Relaxed crystal structures

SrCdO2 (P4/mmm), relaxed in r2SCAN:
{"group": "P4/mmm", "cell": {"a": 3.502, "c": 4.914}, "sites": [["Sr", "1a", 0, 0, 0], ["Cd", "1d", 0.5, 0.5, 0.5], ["O", "1b", 0, 0, 0.5], ["O", "1c", 0.5, 0.5, 0]]}
